Relaxed structures: C2/m As2Te3(100) on R-3m RbDyS2(11-20)

4 cells of As2Te3(100) on 3 of RbDyS2(11-20), with [010] along [1-10-1]; the film is strained by +4.2% and −4.9% in the plane and +1.2% along its normal. The learned potential PET-MAD placed the film on the substrate, for up to three pairs of terminations. DFT then relaxed up to 6 Å on each side of the interface, with the rest of the substrate held and the rest of the film rigid, and the same atoms of each slab alone.

The interface (64 As, 27 Dy, 27 Rb, 54 S and 96 Te atoms), relaxed in r2SCAN+rVV10:
268
Lattice="2.3332 7.609 0 -18.6659 7.609 0 0 0 61.44" pbc="T T F"
Rb 0.001 0.002 6.841
Rb -11.666 7.611 6.841
Rb -4.666 7.611 6.841
S -4.49 2.401 7.122
S -7.172 5.214 7.122
S -0.172 5.214 7.122
S -16.156 10.01 7.122
S -9.156 10.01 7.122
S -11.838 12.823 7.122
Dy -9.331 3.808 7.538
Dy -2.331 3.808 7.538
Dy -13.998 11.417 7.538
Dy -5.832 3.807 9.045
Dy 1.168 3.807 9.045
Dy -10.498 11.416 9.045
Rb -15.165 7.611 9.091
Rb -8.165 7.611 9.091
Rb -1.165 7.611 9.091
S -1.114 2.25 9.229
S -10.55 5.363 9.228
S -3.55 5.363 9.228
S -12.78 9.859 9.229
S -5.781 9.859 9.229
S -15.216 12.972 9.228
S -4.657 2.354 11.2
S -7.006 5.255 11.201
S -0.007 5.255 11.201
Rb -18.662 7.608 11.24
Rb -11.663 7.608 11.24
Rb -4.663 7.608 11.24
S -16.324 9.963 11.2
S -9.324 9.963 11.2
S -11.673 12.864 11.201
Dy -9.332 3.806 11.28
Dy -2.333 3.806 11.28
Dy -13.999 11.415 11.28
S -1.167 2.333 13.241
Dy -5.833 3.804 13.241
Dy 1.167 3.805 13.241
S -10.5 5.276 13.241
S -3.5 5.276 13.241
Rb -15.166 7.609 13.241
Rb -8.166 7.609 13.241
Rb -1.167 7.609 13.241
S -12.833 9.942 13.241
S -5.833 9.942 13.241
Dy -10.5 11.414 13.241
S -15.166 12.885 13.241
Rb 0 0 15.262
S -4.666 2.333 15.262
Dy -9.333 3.805 15.262
Dy -2.333 3.804 15.262
S -7 5.276 15.262
S 0 5.276 15.262
Rb -11.666 7.609 15.262
Rb -4.667 7.609 15.262
S -16.333 9.942 15.262
S -9.333 9.942 15.262
Dy -13.999 11.414 15.262
S -11.666 12.885 15.262
S -1.167 2.333 17.283
Dy -5.833 3.804 17.283
Dy 1.167 3.805 17.283
S -10.5 5.276 17.283
S -3.5 5.276 17.283
Rb -15.166 7.609 17.283
Rb -8.166 7.609 17.283
Rb -1.167 7.609 17.283
S -12.833 9.942 17.283
S -5.833 9.942 17.283
Dy -10.5 11.414 17.283
S -15.166 12.885 17.283
Dy -13.997 11.411 19.209
S -4.66 2.373 19.326
Dy -2.339 3.818 19.253
S -7.002 5.249 19.31
S 0.004 5.263 19.296
Rb -11.638 7.6 19.266
Rb -4.659 7.616 19.319
Rb 2.305 7.611 19.287
S -16.323 9.942 19.287
S -9.33 9.95 19.292
Dy -6.986 11.404 19.251
S -11.662 12.87 19.303
S -12.832 9.872 21.235
S -15.153 12.931 21.237
S -1.096 2.283 21.305
S -10.563 5.318 21.298
S -3.516 5.367 21.326
S -5.792 9.886 21.327
Rb -8.128 7.549 21.376
Rb -15.163 7.595 21.352
Rb -1.18 7.688 21.435
Dy -17.468 11.416 21.394
Dy -10.516 11.377 21.408
Dy -5.824 3.826 21.514
Dy -2.278 3.815 23.031
Dy -14.002 11.397 22.975
Dy -7.034 11.417 23.035
S -0.028 5.35 23.222
S -9.213 9.853 23.223
S -4.485 2.472 23.42
S -7.194 5.213 23.397
Rb -12.024 7.574 23.433
S -16.171 10.025 23.359
S -11.824 12.75 23.381
Rb -18.222 7.532 23.55
Rb -4.645 7.628 23.867
Te -0.697 3.729 25.783
Te -8.671 11.596 25.845
Te -9.63 7.557 25.908
Te 0.281 7.741 25.863
As -10.583 9.913 26.819
As -1.491 6.06 26.981
As -11.705 6.256 27.123
As -2.625 2.384 27.177
Te -16.766 8.467 27.216
Te -15.632 12.26 27.196
Te -7.376 4.757 27.251
Te -6.243 8.562 27.278
As 1.997 7.009 28.29
As 0.844 3.152 28.405
As -7.258 10.912 28.364
As -8.389 7.037 28.472
Te -13.355 9.204 28.703
Te -12.18 13.023 28.702
Te -4.069 5.371 28.773
Te -2.914 9.193 28.768
Te -9.647 9.701 29.24
Te -0.333 5.771 29.304
Te -1.443 1.943 29.467
Te -10.705 5.862 29.487
As -15.68 7.906 29.664
As -14.519 11.761 29.66
As -6.368 4.157 29.755
As -5.175 7.977 29.803
Te -16.692 10.336 30.798
Te -15.572 14.118 30.754
Te -6.228 10.303 30.876
Te -7.329 6.503 30.956
As -2.96 5.01 31.121
As -12.303 8.826 31.073
As -1.777 8.836 31.101
As -11.133 12.636 31.081
Te -4.929 3.511 32.263
Te -14.262 7.315 32.263
Te -3.762 7.315 32.263
Te -13.095 11.12 32.263
Te -0.89 1.996 33.27
Te -10.223 5.801 33.27
Te 0.277 5.801 33.27
Te -9.056 9.605 33.27
As -1.632 4.284 34.486
As -10.965 8.088 34.486
As -0.465 8.088 34.486
As -9.798 11.893 34.486
Te -6.488 6.476 34.686
Te -15.821 10.28 34.686
Te -5.322 10.28 34.686
Te -14.655 14.085 34.686
As -8.667 5.075 35.786
As -18 8.88 35.786
As -7.501 8.88 35.786
As -16.834 12.684 35.786
Te -4.2 3.307 36.09
Te -13.534 7.112 36.09
Te -3.034 7.112 36.09
Te -12.367 10.916 36.09
Te -0.49 3.874 36.833
Te -9.823 7.679 36.833
Te 0.677 7.679 36.833
Te -8.656 11.483 36.833
As -5.355 5.907 37.134
As -14.688 9.711 37.134
As -4.189 9.711 37.134
As -13.522 13.516 37.134
Te -7.533 4.514 38.231
Te -16.866 8.319 38.231
Te -6.366 8.319 38.231
Te -15.699 12.123 38.231
As -3.055 2.9 38.431
As -12.388 6.705 38.431
As -1.888 6.705 38.431
As -11.221 10.509 38.431
Te -3.795 5.188 39.652
Te -13.127 8.993 39.652
Te -2.628 8.993 39.652
Te -11.961 12.797 39.652
Te 0.245 3.674 40.659
Te -9.088 7.479 40.659
Te 1.411 7.479 40.659
Te -7.921 11.283 40.659
As -1.664 2.157 41.876
As -10.997 5.961 41.876
As -0.497 5.961 41.876
As -9.83 9.766 41.876
Te -6.52 4.349 42.076
Te -15.853 8.153 42.076
Te -5.354 8.153 42.076
Te -14.687 11.958 42.076
As -7.533 6.753 43.175
As -16.866 10.557 43.175
As -6.366 10.557 43.175
As -15.699 14.362 43.175
Te -3.066 4.985 43.479
Te -12.399 8.79 43.479
Te -1.899 8.79 43.479
Te -11.232 12.594 43.479
Te -0.522 1.747 44.223
Te -9.855 5.552 44.223
Te 0.645 5.552 44.223
Te -8.688 9.356 44.223
As -5.388 3.78 44.524
As -14.72 7.584 44.524
As -4.221 7.584 44.524
As -13.554 11.389 44.524
Te -6.398 6.192 45.621
Te -15.731 9.996 45.621
Te -5.231 9.996 45.621
Te -14.564 13.801 45.621
As -1.92 4.578 45.821
As -11.253 8.383 45.821
As -0.754 8.383 45.821
As -10.087 12.187 45.821
Te -3.827 3.061 47.042
Te -13.16 6.866 47.042
Te -2.66 6.866 47.042
Te -11.993 10.671 47.042
Te 0.213 1.547 48.049
Te -9.12 5.352 48.049
Te 1.379 5.352 48.049
Te -7.954 9.156 48.049
As -0.53 3.834 49.265
As -9.863 7.639 49.265
As 0.637 7.639 49.265
As -8.696 11.443 49.265
Te -5.397 6.036 49.5
Te -14.73 9.841 49.5
Te -4.231 9.841 49.5
Te -13.564 13.645 49.5
As -7.597 4.643 50.604
As -16.93 8.447 50.604
As -6.43 8.447 50.604
As -15.763 12.252 50.604
Te -3.172 2.919 51.017
Te -12.505 6.724 51.017
Te -2.005 6.724 51.017
Te -11.338 10.528 51.017
Te 0.581 3.385 51.6
Te -8.752 7.189 51.6
Te 1.748 7.189 51.6
Te -7.585 10.994 51.6
As -4.366 5.513 51.977
As -13.699 9.318 51.977
As -3.2 9.318 51.977
As -12.533 13.122 51.977
Te -6.58 4.07 53.083
Te -15.913 7.875 53.083
Te -5.414 7.875 53.083
Te -14.747 11.679 53.083
As -2.127 2.57 53.396
As -11.46 6.374 53.396
As -0.96 6.374 53.396
As -10.293 10.178 53.396
Te -2.888 4.874 54.571
Te -12.221 8.678 54.571
Te -1.721 8.678 54.571
Te -11.054 12.483 54.571

The strained slab of C2/m As2Te3(100) alone (64 As and 96 Te atoms), relaxed in r2SCAN+rVV10:
160
Lattice="2.3332 7.609 0 -18.6659 7.609 0 0 0 43.2" pbc="T T F"
Te -0.53 3.797 7.243
Te -9.863 7.602 7.241
Te 0.635 7.602 7.243
Te -8.697 11.406 7.241
As -2.479 2.295 8.4
As -11.811 6.099 8.399
As -1.313 6.098 8.4
As -10.644 9.903 8.399
Te -7.386 4.65 8.7
Te -16.718 8.455 8.699
Te -6.219 8.455 8.698
Te -15.552 12.259 8.699
As 0.911 3.191 9.794
As -8.423 6.996 9.793
As 2.077 6.996 9.793
As -7.257 10.8 9.793
Te -4.008 5.356 10.183
Te -13.339 9.161 10.182
Te -2.841 9.16 10.182
Te -12.173 12.965 10.182
Te -1.434 1.97 10.775
Te -10.767 5.774 10.774
Te -0.267 5.774 10.775
Te -9.601 9.578 10.775
As -6.33 4.104 11.172
As -15.662 7.909 11.172
As -5.164 7.909 11.172
As -14.495 11.713 11.172
Te -7.364 6.489 12.268
Te -16.696 10.293 12.268
Te -6.198 10.293 12.268
Te -15.53 14.098 12.268
As -2.92 4.947 12.531
As -12.253 8.751 12.531
As -1.753 8.751 12.531
As -11.086 12.556 12.53
Te -4.878 3.422 13.722
Te -14.211 7.227 13.722
Te -3.711 7.227 13.722
Te -13.044 11.031 13.722
Te -0.838 1.908 14.729
Te -10.171 5.712 14.729
Te 0.328 5.712 14.729
Te -9.005 9.517 14.729
As -1.581 4.195 15.946
As -10.914 8 15.946
As -0.414 8 15.946
As -9.747 11.804 15.946
Te -6.437 6.387 16.146
Te -15.77 10.191 16.146
Te -5.271 10.191 16.146
Te -14.604 13.996 16.146
As -8.616 4.986 17.245
As -17.949 8.791 17.245
As -7.45 8.791 17.245
As -16.782 12.595 17.245
Te -4.149 3.219 17.549
Te -13.482 7.023 17.549
Te -2.983 7.023 17.549
Te -12.316 10.828 17.549
Te -0.439 3.785 18.293
Te -9.772 7.59 18.293
Te 0.728 7.59 18.293
Te -8.605 11.394 18.293
As -5.304 5.818 18.594
As -14.637 9.622 18.594
As -4.138 9.622 18.594
As -13.471 13.427 18.594
Te -7.481 4.426 19.691
Te -16.814 8.23 19.691
Te -6.315 8.23 19.691
Te -15.648 12.035 19.691
As -3.004 2.812 19.891
As -12.337 6.616 19.891
As -1.837 6.616 19.891
As -11.17 10.421 19.891
Te -3.743 5.1 21.112
Te -13.076 8.904 21.112
Te -2.577 8.904 21.112
Te -11.91 12.709 21.112
Te 0.296 3.585 22.119
Te -9.037 7.39 22.119
Te 1.463 7.39 22.119
Te -7.87 11.194 22.119
As -1.613 2.068 23.335
As -10.946 5.873 23.335
As -0.446 5.873 23.335
As -9.779 9.677 23.335
Te -6.469 4.26 23.535
Te -15.802 8.065 23.535
Te -5.303 8.065 23.535
Te -14.636 11.869 23.535
As -7.482 6.664 24.635
As -16.815 10.468 24.635
As -6.315 10.468 24.635
As -15.648 14.273 24.635
Te -3.015 4.896 24.939
Te -12.348 8.701 24.939
Te -1.848 8.701 24.939
Te -11.181 12.505 24.939
Te -0.471 1.658 25.682
Te -9.804 5.463 25.682
Te 0.696 5.463 25.682
Te -8.637 9.267 25.682
As -5.336 3.691 25.984
As -14.669 7.495 25.984
As -4.17 7.495 25.984
As -13.503 11.3 25.984
Te -6.347 6.103 27.081
Te -15.68 9.908 27.081
Te -5.18 9.908 27.081
Te -14.513 13.712 27.081
As -1.869 4.489 27.281
As -11.202 8.294 27.281
As -0.703 8.294 27.281
As -10.036 12.098 27.281
Te -3.776 2.973 28.502
Te -13.108 6.777 28.502
Te -2.609 6.777 28.502
Te -11.942 10.582 28.502
Te 0.264 1.458 29.509
Te -9.069 5.263 29.509
Te 1.431 5.263 29.509
Te -7.902 9.067 29.509
As -0.478 3.746 30.725
As -9.811 7.55 30.725
As 0.688 7.55 30.725
As -8.645 11.355 30.725
Te -5.346 5.948 30.96
Te -14.679 9.752 30.96
Te -4.179 9.752 30.96
Te -13.512 13.557 30.96
As -7.546 4.554 32.064
As -16.879 8.358 32.064
As -6.379 8.358 32.064
As -15.712 12.163 32.064
Te -3.121 2.83 32.476
Te -12.454 6.635 32.476
Te -1.954 6.635 32.476
Te -11.287 10.44 32.476
Te 0.632 3.296 33.059
Te -8.701 7.1 33.059
Te 1.799 7.1 33.059
Te -7.534 10.905 33.059
As -4.315 5.425 33.437
As -13.648 9.229 33.437
As -3.149 9.229 33.437
As -12.482 13.034 33.437
Te -6.529 3.981 34.542
Te -15.862 7.786 34.542
Te -5.363 7.786 34.542
Te -14.696 11.59 34.542
As -2.076 2.481 34.856
As -11.409 6.285 34.856
As -0.909 6.285 34.856
As -10.242 10.09 34.856
Te -2.837 4.785 36.03
Te -12.17 8.589 36.03
Te -1.67 8.589 36.03
Te -11.003 12.394 36.03
